Relaxed structures from a DFT study of an adlayer of tmeda on Co/Si-terminated CoSi2(110)

They can include metastable forms and reference structures, such as a clean host or a free molecule. Learned potentials proposed many of the starting structures, and made any amorphous part.

A slab (C24Co40H64N8Si80), relaxed in rev-vdW-DF2 with the first 72 atoms held:
216
Lattice="13.1029 0 0 -4.3676 12.3535 0 0 0 27.5" pbc="T T F"
Co 0 0 6
Co 6.551 0 6
Si 2.184 0.772 6
Si 8.735 0.772 6
Si 0 2.316 6
Si 6.551 2.316 6
Co 2.184 3.088 6
Co 8.735 3.088 6
Si 4.368 3.861 6
Si 10.919 3.861 6
Si 2.184 5.405 6
Si 8.735 5.405 6
Co -2.184 6.177 6
Co 4.368 6.177 6
Si 0 6.949 6
Si 6.551 6.949 6
Si -2.184 8.493 6
Si 4.368 8.493 6
Co 0 9.265 6
Co 6.552 9.265 6
Si 2.184 10.037 6
Si 8.735 10.037 6
Si 0 11.581 6
Si 6.551 11.581 6
Co 3.276 0 7.891
Co 9.827 0 7.891
Si 5.46 0.772 7.891
Si 12.011 0.772 7.891
Si 3.276 2.316 7.891
Si 9.827 2.316 7.891
Co -1.092 3.088 7.891
Co 5.459 3.088 7.891
Si 1.092 3.861 7.891
Si 7.643 3.861 7.891
Si -1.092 5.405 7.891
Si 5.46 5.405 7.891
Co 1.092 6.177 7.891
Co 7.643 6.177 7.891
Si 3.276 6.949 7.891
Si 9.827 6.949 7.891
Si 1.092 8.493 7.891
Si 7.643 8.493 7.891
Co -3.276 9.265 7.891
Co 3.276 9.265 7.891
Si -1.092 10.037 7.891
Si 5.46 10.037 7.891
Si -3.276 11.581 7.891
Si 3.276 11.581 7.891
Co 0 0 9.783
Co 6.551 0 9.783
Si 2.184 0.772 9.783
Si 8.735 0.772 9.783
Si 0 2.316 9.783
Si 6.551 2.316 9.783
Co 2.184 3.088 9.783
Co 8.735 3.088 9.783
Si 4.368 3.861 9.783
Si 10.919 3.861 9.783
Si 2.184 5.405 9.783
Si 8.735 5.405 9.783
Co -2.184 6.177 9.783
Co 4.368 6.177 9.783
Si 0 6.949 9.783
Si 6.551 6.949 9.783
Si -2.184 8.493 9.783
Si 4.368 8.493 9.783
Co 0 9.265 9.783
Co 6.552 9.265 9.783
Si 2.184 10.037 9.783
Si 8.735 10.037 9.783
Si 0 11.581 9.783
Si 6.551 11.581 9.783
Co 5.457 3.086 11.632
Co 12.008 3.087 11.632
Co 1.096 6.183 11.628
Co 7.647 6.183 11.628
Co -3.276 9.268 11.639
Co 3.276 9.267 11.639
Co -1.091 12.351 11.626
Co 5.461 12.351 11.626
Si 3.263 2.318 11.68
Si 9.815 2.318 11.68
Si 1.099 3.856 11.677
Si 7.651 3.855 11.677
Si 1.083 8.505 11.69
Si 7.635 8.506 11.69
Si -1.084 10.022 11.689
Si 5.467 10.022 11.689
Si 5.499 0.744 11.753
Si 12.05 0.745 11.752
Si -1.121 5.43 11.751
Si 5.43 5.429 11.75
Si 3.321 6.932 11.758
Si 9.872 6.933 11.758
Si -3.312 11.605 11.763
Si 3.24 11.604 11.762
Si 2.237 0.763 13.535
Si 8.788 0.764 13.535
Si -0.013 2.353 13.513
Si 6.539 2.351 13.514
Si 4.367 3.819 13.517
Si 10.92 3.82 13.518
Si 2.149 5.403 13.505
Si 8.701 5.402 13.502
Si 0.044 6.946 13.535
Si 6.595 6.948 13.533
Si -0.036 11.585 13.508
Si 6.516 11.585 13.506
Co 2.18 3.084 13.552
Co 8.732 3.084 13.552
Si -2.208 8.536 13.565
Si 4.344 8.535 13.565
Co 0.003 9.266 13.563
Co 6.555 9.267 13.563
Si 2.209 9.986 13.556
Si 8.76 9.988 13.558
Co 0.008 0.008 13.779
Co 6.56 0.004 13.779
Co -2.169 6.17 13.758
Co 4.384 6.169 13.758
N 13.078 -0.001 16.1
H 5.745 1.924 16.091
H 12.309 1.948 16.086
H 2.723 4.777 16.11
H 9.225 4.824 16.111
H 0.907 10.614 16.125
H 7.433 10.645 16.129
N 2.166 12.336 16.099
H 1.959 1.792 16.189
H 8.503 1.789 16.197
H 4.886 4.002 16.152
H 11.371 4 16.169
H -0.291 5.034 16.215
H 6.304 5.067 16.197
N 4.415 6.045 16.178
N 10.946 6.053 16.184
H 0.283 7.397 16.245
H 6.832 7.432 16.244
H -3.281 10.569 16.218
H 3.295 10.563 16.209
H 0.059 12.176 16.2
H 6.603 12.217 16.192
H 2.358 6.513 16.286
H 8.901 6.569 16.274
H -2.131 8.169 16.31
H 4.404 8.161 16.306
H -2.294 12.035 16.273
H 4.267 12.038 16.264
C 0.948 11.627 16.541
C 7.484 11.659 16.541
C -1.313 4.919 16.602
C 5.287 4.928 16.587
C 3.041 5.711 16.592
C 9.562 5.753 16.59
C -3.235 11.59 16.621
C 3.332 11.584 16.614
C 6.439 1.344 16.718
C -0.106 1.364 16.716
H 1.047 3.19 16.743
H 7.577 3.181 16.746
C 1.21 2.105 16.932
C 7.748 2.097 16.937
C -1.773 7.308 16.902
C 4.776 7.307 16.898
C -0.287 7.46 17.189
C 6.26 7.483 17.188
H 2.042 8.648 17.188
H 8.576 8.688 17.213
H 3.673 1.476 17.581
H 10.217 1.494 17.6
H 0.928 11.566 17.648
H 7.458 11.603 17.647
H 5.968 1.223 17.712
H 12.523 1.251 17.709
H -1.292 4.817 17.707
H 5.314 4.821 17.692
H 2.989 5.587 17.695
H 9.499 5.637 17.693
H -3.242 11.571 17.727
H 3.329 11.562 17.72
H 0.055 6.624 17.845
H 6.613 6.651 17.842
N 0.044 8.737 17.821
N 6.57 8.763 17.824
H -2.314 7.309 17.868
H 4.234 7.298 17.863
C 1.467 8.748 18.12
C 7.99 8.786 18.139
H 3.469 3.148 18.184
H 9.989 3.167 18.193
N 1.742 1.874 18.282
N 8.277 1.873 18.289
C 3.178 2.087 18.346
C 9.71 2.103 18.359
H 1.746 9.695 18.602
H 8.257 9.737 18.621
H 1.759 7.913 18.802
H 8.281 7.955 18.825
H -1.793 9.161 18.781
H 4.72 9.171 18.766
C -0.731 9.016 19.022
C 5.78 9.035 19.017
H 1.218 3.78 19.109
H 7.743 3.775 19.117
H 6.5 2.495 19.246
H 3.555 1.781 19.336
H -0.024 2.5 19.256
C 1.059 2.687 19.276
C 7.583 2.682 19.279
H 10.086 1.807 19.352
H -0.364 9.949 19.474
H 6.136 9.97 19.474
H -0.649 8.207 19.787
H 5.861 8.225 19.782
H 1.428 2.436 20.281
H 7.941 2.428 20.287

A slab (C24Co40H64N8Si80), relaxed in rev-vdW-DF2 with the first 72 atoms held:
216
Lattice="13.1029 0 0 -4.3676 12.3535 0 0 0 27.5" pbc="T T F"
Co 0 0 6
Co 6.551 0 6
Si 2.184 0.772 6
Si 8.735 0.772 6
Si 0 2.316 6
Si 6.551 2.316 6
Co 2.184 3.088 6
Co 8.735 3.088 6
Si 4.368 3.861 6
Si 10.919 3.861 6
Si 2.184 5.405 6
Si 8.735 5.405 6
Co -2.184 6.177 6
Co 4.368 6.177 6
Si 0 6.949 6
Si 6.551 6.949 6
Si -2.184 8.493 6
Si 4.368 8.493 6
Co 0 9.265 6
Co 6.552 9.265 6
Si 2.184 10.037 6
Si 8.735 10.037 6
Si 0 11.581 6
Si 6.551 11.581 6
Co 3.276 0 7.891
Co 9.827 0 7.891
Si 5.46 0.772 7.891
Si 12.011 0.772 7.891
Si 3.276 2.316 7.891
Si 9.827 2.316 7.891
Co -1.092 3.088 7.891
Co 5.459 3.088 7.891
Si 1.092 3.861 7.891
Si 7.643 3.861 7.891
Si -1.092 5.405 7.891
Si 5.46 5.405 7.891
Co 1.092 6.177 7.891
Co 7.643 6.177 7.891
Si 3.276 6.949 7.891
Si 9.827 6.949 7.891
Si 1.092 8.493 7.891
Si 7.643 8.493 7.891
Co -3.276 9.265 7.891
Co 3.276 9.265 7.891
Si -1.092 10.037 7.891
Si 5.46 10.037 7.891
Si -3.276 11.581 7.891
Si 3.276 11.581 7.891
Co 0 0 9.783
Co 6.551 0 9.783
Si 2.184 0.772 9.783
Si 8.735 0.772 9.783
Si 0 2.316 9.783
Si 6.551 2.316 9.783
Co 2.184 3.088 9.783
Co 8.735 3.088 9.783
Si 4.368 3.861 9.783
Si 10.919 3.861 9.783
Si 2.184 5.405 9.783
Si 8.735 5.405 9.783
Co -2.184 6.177 9.783
Co 4.368 6.177 9.783
Si 0 6.949 9.783
Si 6.551 6.949 9.783
Si -2.184 8.493 9.783
Si 4.368 8.493 9.783
Co 0 9.265 9.783
Co 6.552 9.265 9.783
Si 2.184 10.037 9.783
Si 8.735 10.037 9.783
Si 0 11.581 9.783
Si 6.551 11.581 9.783
Co 9.83 0 11.629
Co 5.459 3.083 11.636
Co 12.007 3.089 11.633
Co 1.095 6.179 11.629
Co 7.647 6.181 11.628
Co 3.277 9.262 11.64
Co 9.824 9.269 11.636
Co -1.092 12.352 11.626
Si 3.263 2.318 11.681
Si 9.812 2.321 11.684
Si 1.099 3.852 11.677
Si 7.649 3.85 11.683
Si 1.079 8.5 11.683
Si 7.634 8.505 11.691
Si -1.087 10.023 11.685
Si 5.468 10.025 11.688
Si 5.5 0.745 11.755
Si 12.05 0.748 11.753
Si -1.124 5.432 11.752
Si 5.43 5.425 11.75
Si 3.319 6.926 11.755
Si 9.87 6.933 11.756
Si -3.314 11.606 11.764
Si 3.245 11.604 11.753
Si 2.236 0.761 13.537
Si 8.781 0.769 13.536
Si 6.531 2.348 13.544
Si -0.015 2.354 13.515
Si 4.371 3.81 13.522
Si 10.914 3.822 13.516
Si 2.15 5.397 13.501
Si 8.699 5.404 13.505
Si 0.044 6.948 13.531
Si 6.593 6.945 13.533
Si 2.183 9.988 13.521
Si -0.039 11.582 13.507
Si 6.516 11.585 13.509
Co 2.18 3.082 13.554
Co 8.73 3.087 13.559
Si -2.216 8.541 13.556
Si 4.353 8.521 13.553
Co -0.005 9.262 13.56
Co 6.553 9.267 13.563
Si 8.758 9.991 13.559
Co 0.003 0.012 13.779
Co -2.169 6.178 13.762
Co 4.38 6.162 13.758
Co 2.198 12.345 13.764
N 13.067 0.013 16.119
H 12.328 1.97 16.093
H 11.543 4.08 16.075
H 2.647 4.84 16.11
H 9.328 4.752 16.131
H -0.193 5.203 16.139
N -2.123 6.097 16.127
H 2.935 10.261 16.069
H 7.4 10.672 16.135
H 0.675 10.802 16.119
H 4.23 11.462 16.147
N 2.246 12.244 16.127
H 4.518 0.151 16.227
H 1.921 1.885 16.171
H 6.455 2.007 16.223
H 4.793 3.981 16.19
H 6.247 4.996 16.246
N 4.389 6.042 16.185
H 8.906 6.484 16.228
H 6.829 7.39 16.227
H -2.147 8.22 16.221
H -3.29 10.583 16.201
H 6.591 12.259 16.232
H 8.932 1.513 16.333
H 2.351 6.593 16.263
H 0.289 7.522 16.287
H 4.419 8.156 16.31
H -2.306 12.052 16.292
C -1.203 5.015 16.528
C 3.23 11.215 16.526
C 5.218 4.9 16.617
C 9.619 5.72 16.561
C 2.997 5.766 16.585
C -3.246 11.596 16.626
C 7.467 11.681 16.559
C 0.91 11.781 16.555
C -0.11 1.375 16.739
C 6.85 1.186 16.846
C -1.798 7.376 16.84
H 1 3.21 16.887
C 4.78 7.295 16.9
C 1.201 2.116 16.973
H 8.577 8.66 17.119
C 8.294 1.469 17.234
C 6.267 7.447 17.176
C -0.332 7.564 17.2
H 3.74 1.792 17.435
H 1.99 8.68 17.451
H 10.512 2.729 17.556
H -1.172 4.894 17.629
H 3.263 11.092 17.627
H 12.485 1.267 17.716
H 5.224 4.811 17.723
H 9.576 5.643 17.666
H 2.926 5.656 17.689
H -3.253 11.553 17.731
H 7.452 11.608 17.666
H 0.87 11.694 17.66
H 6.252 1.15 17.774
H 6.617 6.61 17.825
H -2.382 7.38 17.778
N 6.598 8.723 17.81
H 8.674 0.64 17.874
H -0.006 6.732 17.868
H 4.245 7.298 17.869
N -0.061 8.841 17.86
N 8.455 2.736 17.955
C 8.028 8.75 18.069
N 1.812 1.797 18.269
C 3.211 2.197 18.308
H 3.338 3.302 18.305
C 1.321 8.833 18.31
C 9.832 2.815 18.414
H 8.311 9.697 18.547
H -1.98 9.295 18.625
H 8.349 7.915 18.738
H 6.508 2.981 18.752
H 4.786 9.108 18.833
H 1.573 9.793 18.782
H 10.015 3.776 18.915
H 1.517 8.02 19.049
C 5.857 8.975 19.038
C -0.951 9.139 18.973
H 10.08 1.996 19.132
C 7.55 2.896 19.085
H 3.686 1.805 19.221
H 1.104 3.524 19.319
H 0.05 2.078 19.409
C 1.097 2.408 19.38
H 6.227 9.905 19.494
H -0.618 10.072 19.453
H 7.808 3.824 19.616
H 7.62 2.053 19.815
H 5.973 8.155 19.787
H -0.957 8.337 19.75
H 1.569 2.115 20.329
